Relaxed structures from a DFT study of Si3Ge (P-4m2) with N on 6.25% of the Ge sites (7.5×10²⁰ cm⁻³); ordered alloy, periodic array of neutral dopants, at the undoped r2SCAN lattice

They can include metastable forms, forms that only their symmetry keeps from distorting, and reference structures, such as a clean host or a free molecule. Many lattices were held, and may come from another functional.

A doped cell (15 Ge, 1 N and 48 Si atoms), relaxed in r2SCAN on the undoped crystal's lattice:
64
Lattice="0 0 -10.9852 7.7711 7.7711 5.4926 7.7711 -7.7711 -5.4926" pbc="T T T"
Si 7.771 -6.115 -15.288
Si 5.863 -3.93 -12.441
Si 9.679 -3.93 -12.441
Ge 3.928 -3.928 -10.985
Ge 7.771 -3.896 -10.993
Si 7.771 -5.824 -9.566
Si 3.901 -1.95 -9.599
Si 11.641 -1.95 -9.599
Si 7.771 -1.945 -9.589
Si 7.771 1.945 -9.589
Si 3.901 1.95 -9.599
Si 11.641 1.95 -9.599
Si 1.902 -1.884 -8.335
Si 13.64 -1.884 -8.335
Si 1.902 1.884 -8.335
Si 13.64 1.884 -8.335
Si 5.831 -1.94 -8.239
Si 9.711 -1.94 -8.239
Si 5.831 1.94 -8.239
Si 9.711 1.94 -8.239
Si 5.887 -5.869 -8.143
Si 9.655 -5.869 -8.143
Si 5.821 -3.87 -6.879
Si 9.721 -3.87 -6.879
Si 1.947 0 -6.912
Si 5.826 0 -6.889
Si 9.716 0 -6.889
Si 13.595 0 -6.912
Si 5.821 3.87 -6.879
Si 9.721 3.87 -6.879
Ge 7.771 -3.978 -5.491
Ge 3.843 -3.843 -5.493
Ge 0 0 -5.493
Ge 3.876 0 -5.485
Ge 7.771 0 -5.488
Ge 11.667 0 -5.485
Ge 3.843 3.843 -5.493
Ge 7.771 3.978 -5.491
Si 7.771 6.115 -4.303
Si 7.771 -1.984 -4.086
Si 7.771 1.984 -4.086
Si 3.841 -1.908 -4.037
Si 11.701 -1.908 -4.037
Si 3.841 1.908 -4.036
Si 11.701 1.908 -4.037
Si 5.821 -1.95 -2.746
Si 9.721 -1.95 -2.746
Si 5.821 1.95 -2.746
Si 9.721 1.95 -2.746
Si 5.863 3.93 -1.456
Si 9.679 3.93 -1.456
Si 5.787 0 -1.407
Si 9.756 0 -1.407
Si 1.656 0 -1.19
Si 13.886 0 -1.19
N 0 0 0
Ge 3.793 0 -0.001
Ge 7.771 0 -0.005
Ge 11.749 0 -0.001
Ge 3.928 3.928 0
Ge 7.771 3.896 -0.007
Si 7.771 5.824 1.419
Si 5.887 5.869 2.842
Si 9.655 5.869 2.842

A doped cell (15 Ge, 1 N and 48 Si atoms, net moment 1 μB), relaxed in r2SCAN on the undoped crystal's lattice:
64
Lattice="0 0 -10.9852 7.7711 7.7711 5.4926 7.7711 -7.7711 -5.4926" pbc="T T T"
Si 5.867 -3.953 -12.478
Si 9.674 -3.953 -12.479
Ge 7.771 -7.768 -10.981
Ge 3.924 -3.919 -11.02
Ge 7.771 -3.875 -11.032
Ge 11.617 -3.919 -11.021
Si 7.771 -5.786 -9.6
Si 3.878 -1.952 -9.614
Si 11.664 -1.953 -9.614
Si 7.771 -1.94 -9.599
Si 3.888 1.937 -9.571
Si 7.771 1.939 -9.572
Si 11.655 1.936 -9.572
Si 1.867 1.841 -8.379
Si 13.675 1.841 -8.378
Si 5.817 -1.908 -8.263
Si 9.726 -1.908 -8.263
Si 5.857 -5.787 -8.215
Si 9.686 -5.787 -8.214
Si 5.829 1.958 -8.227
Si 9.714 1.958 -8.228
Si 5.809 -3.825 -6.889
Si 9.733 -3.824 -6.889
Si 1.932 -0.021 -6.918
Si 5.822 0.012 -6.886
Si 9.721 0.013 -6.887
Si 13.609 -0.022 -6.917
Si 5.836 3.898 -6.876
Si 9.706 3.899 -6.876
N 7.772 -7.288 -5.852
Ge 7.771 -3.897 -5.516
Ge 3.865 0.005 -5.492
Ge 7.771 -0.027 -5.492
Ge 11.677 0.004 -5.491
Ge 7.771 3.845 -5.467
Ge 3.871 -3.857 -5.437
Ge 11.671 -3.857 -5.437
Si 7.771 -6.068 -4.466
Si 7.771 -1.967 -4.08
Si 3.864 1.933 -4.076
Si 7.771 1.9 -4.059
Si 11.678 1.932 -4.075
Si 3.82 -1.891 -4.017
Si 11.723 -1.891 -4.016
Si 7.771 5.705 -3.991
Si 5.812 -1.952 -2.749
Si 9.73 -1.952 -2.749
Si 5.81 1.92 -2.734
Si 9.732 1.92 -2.734
Si 5.81 5.781 -2.73
Si 9.732 5.781 -2.73
Si 5.754 -0.02 -1.388
Si 9.788 -0.02 -1.388
Si 5.82 3.855 -1.375
Si 9.722 3.855 -1.375
Si 13.959 0.151 -1.25
Si 1.584 0.151 -1.25
Ge 3.725 0.015 -0.001
Ge 7.771 0.007 -0.005
Ge 11.818 0.015 -0.001
Ge 7.771 3.879 0.011
Si 7.771 5.826 1.411
Si 5.927 5.917 2.866
Si 9.616 5.918 2.865
